Relaxed structures from a DFT study of a free-standing (110) film of 6 cation layers cut from tetragonal (P42/nmc) HfO2; indexed on a 3.6 × 3.6 × 5.2 Å cell, with 1 HF taken up on each face per 26 Å² cell

They can include metastable forms, forms that only their symmetry keeps from distorting, and reference structures, such as a clean host or a free molecule. Many lattices were held, and may come from another functional. Learned potentials proposed many of the starting structures, and made any amorphous part.

A film (2 F, 2 H, 12 Hf and 24 O atoms), relaxed in r2SCAN+rVV10:
40
Lattice="5.0421 0 0 0 5.1571 0 0 0 29.4" pbc="T T F"
H 0.433 4.8 7.006
F 3.561 3.617 7.155
O 4.128 1.04 7.281
O 1.078 4.205 7.434
Hf 4.997 2.494 8.251
Hf 2.819 5.118 8.407
O 1.655 1.694 9.04
O 4.058 3.754 9.584
O 4.021 1.21 9.8
O 1.666 4.276 9.977
Hf 2.62 2.612 10.855
Hf 0.077 5.08 10.983
O 1.412 1.119 11.974
O 3.788 4.044 12.137
O 3.864 1.489 12.253
O 1.295 3.622 12.278
Hf 2.542 0.025 13.392
Hf 0.001 2.599 13.479
O 3.792 1.04 14.702
O 1.272 1.539 14.697
O 3.79 3.661 14.701
O 1.27 4.19 14.705
Hf 2.537 2.597 15.922
Hf 5.033 0.019 16.013
O 1.24 3.61 17.129
O 3.707 1.482 17.152
O 3.788 4.037 17.265
O 1.117 1.108 17.429
Hf 2.455 5.072 18.42
Hf 4.955 2.603 18.55
O 0.865 4.269 19.426
O 3.553 1.2 19.605
O 3.515 3.744 19.819
O 0.877 1.686 20.363
Hf 4.754 5.108 20.996
Hf 2.577 2.485 21.153
O 1.454 4.196 21.968
O 3.444 1.029 22.123
F 4.014 3.607 22.248
H 2.101 4.793 22.394

A film (2 F, 2 H, 12 Hf and 24 O atoms), relaxed in r2SCAN+rVV10:
40
Lattice="5.0421 0 0 0 5.1571 0 0 0 29.8" pbc="T T F"
H 4.664 0.377 6.983
F 1.536 1.555 7.146
O 0.968 4.132 7.267
O 4.021 0.971 7.416
Hf 0.101 2.679 8.239
Hf 2.281 0.054 8.393
O 3.439 3.476 9.016
O 1.043 1.427 9.583
O 1.079 3.972 9.786
O 3.438 0.898 9.952
Hf 2.489 2.564 10.833
Hf 5.029 0.105 10.972
O 3.674 4.065 11.919
O 1.318 1.115 12.168
O 3.823 1.562 12.24
O 1.234 3.659 12.239
Hf 2.581 5.11 13.364
Hf 0.082 2.535 13.484
O 3.838 0.985 14.648
O 3.808 3.629 14.612
O 1.304 4.145 14.688
O 1.275 1.511 14.812
Hf 2.585 2.624 15.905
Hf 0.05 0.02 16.006
O 3.74 1.459 17.085
O 1.291 3.602 17.136
O 3.85 4.01 17.249
O 1.117 1.059 17.51
Hf 2.548 5.073 18.402
Hf 4.986 2.537 18.566
O 3.676 1.156 19.505
O 1.082 4.139 19.561
O 3.636 3.767 19.843
O 0.926 1.669 20.341
Hf 4.811 0.025 20.986
Hf 2.272 2.986 21.155
O 3.395 1.373 22.052
O 1.169 4.277 22.089
F 3.706 4.008 22.34
H 3.054 0.893 22.817

A film (2 F, 2 H, 12 Hf and 24 O atoms), relaxed in r2SCAN+rVV10:
40
Lattice="5.0421 0 0 0 5.1571 0 0 0 29.9" pbc="T T F"
H 0.647 4.12 7
F 1.139 1.089 7.549
O 3.649 0.898 7.797
O 0.902 3.731 7.845
Hf 4.78 2.152 8.742
Hf 2.281 5.118 8.907
O 3.452 3.482 9.564
O 1.116 1.377 10.048
O 3.603 1.003 10.329
O 1.147 3.987 10.382
Hf 2.461 2.608 11.325
Hf 0.023 0.068 11.489
O 3.641 4.084 12.39
O 1.319 1.134 12.642
O 3.802 1.543 12.754
O 1.22 3.684 12.803
Hf 2.566 5.129 13.885
Hf 0.052 2.53 13.982
O 3.783 3.638 15.078
O 3.817 1.005 15.203
O 1.304 4.172 15.238
O 1.278 1.53 15.277
Hf 2.593 2.62 16.409
Hf 0.06 0.053 16.526
O 1.302 3.609 17.649
O 3.76 1.506 17.651
O 3.838 4.05 17.722
O 1.161 1.108 17.963
Hf 2.511 5.065 18.916
Hf 5.011 2.607 19.055
O 0.916 4.277 19.933
O 3.602 1.198 20.105
O 3.566 3.744 20.306
O 0.922 1.697 20.871
Hf 4.806 5.117 21.496
Hf 2.627 2.489 21.65
O 1.507 4.201 22.47
O 3.493 1.037 22.624
F 4.065 3.613 22.74
H 2.151 4.797 22.9

A film (2 F, 2 H, 12 Hf and 24 O atoms), relaxed in r2SCAN+rVV10:
40
Lattice="5.0421 0 0 0 5.1571 0 0 0 30.3" pbc="T T F"
H 0.613 4.239 6.981
F 1.192 1.159 7.491
O 3.698 0.929 7.735
O 0.916 3.799 7.785
Hf 4.815 2.2 8.678
Hf 2.316 0.01 8.847
O 3.48 3.525 9.496
O 1.146 1.431 9.994
O 3.635 1.049 10.263
O 1.187 4.044 10.325
Hf 2.499 2.657 11.262
Hf 0.057 0.117 11.43
O 3.653 4.152 12.313
O 1.367 1.163 12.597
O 3.851 1.615 12.678
O 1.238 3.716 12.744
Hf 2.61 5.156 13.823
Hf 0.124 2.522 13.942
O 3.873 3.657 15.046
O 3.911 1.007 15.097
O 1.353 1.502 15.236
O 1.39 4.151 15.188
Hf 2.645 2.636 16.342
Hf 0.09 0.002 16.46
O 3.761 1.444 17.54
O 1.331 3.544 17.607
O 3.889 3.997 17.686
O 1.135 1.007 17.969
Hf 2.58 5.042 18.853
Hf 5.022 2.502 19.022
O 3.709 1.115 19.959
O 1.117 4.111 20.021
O 3.67 3.728 20.289
O 0.964 1.633 20.784
Hf 4.839 5.149 21.436
Hf 2.295 2.961 21.605
O 3.446 1.369 22.497
O 1.173 4.224 22.549
F 3.708 4.01 22.792
H 3.163 0.95 23.319

A film (2 F, 2 H, 12 Hf and 24 O atoms), relaxed in r2SCAN+rVV10:
40
Lattice="5.0421 0 0 0 5.1571 0 0 0 29.7" pbc="T T F"
H 3.007 1.623 7.012
F 1.152 2.917 7.027
O 3.697 2.304 7.178
O 1.704 0.397 7.639
Hf 2.645 3.87 8.156
Hf 0.275 1.549 8.414
O 4.182 5.039 8.73
O 1.309 3.176 9.517
O 3.779 2.731 9.767
O 0.942 0.811 10.289
Hf 4.848 4.295 10.679
Hf 2.326 2.054 11.135
O 3.444 0.363 11.451
O 1.227 3.646 12.104
O 3.799 3.166 12.366
O 1.584 1.268 12.956
Hf 2.725 4.752 13.313
Hf 0.205 2.517 13.76
O 4.109 0.839 14.103
O 1.286 4.105 14.724
O 3.757 3.629 14.976
O 0.933 1.737 15.597
Hf 4.837 0.06 15.94
Hf 2.318 2.982 16.388
O 3.458 1.309 16.744
O 1.244 4.568 17.335
O 3.816 4.088 17.597
O 1.599 2.214 18.249
Hf 2.717 0.522 18.566
Hf 0.195 3.438 19.021
O 4.1 1.765 19.411
O 1.264 5.003 19.933
O 3.734 4.557 20.183
O 0.861 2.694 20.97
Hf 4.767 1.028 21.287
Hf 2.398 3.864 21.544
O 3.339 2.18 22.062
O 1.346 0.273 22.522
H 2.036 0.954 22.688
F 3.89 4.817 22.674
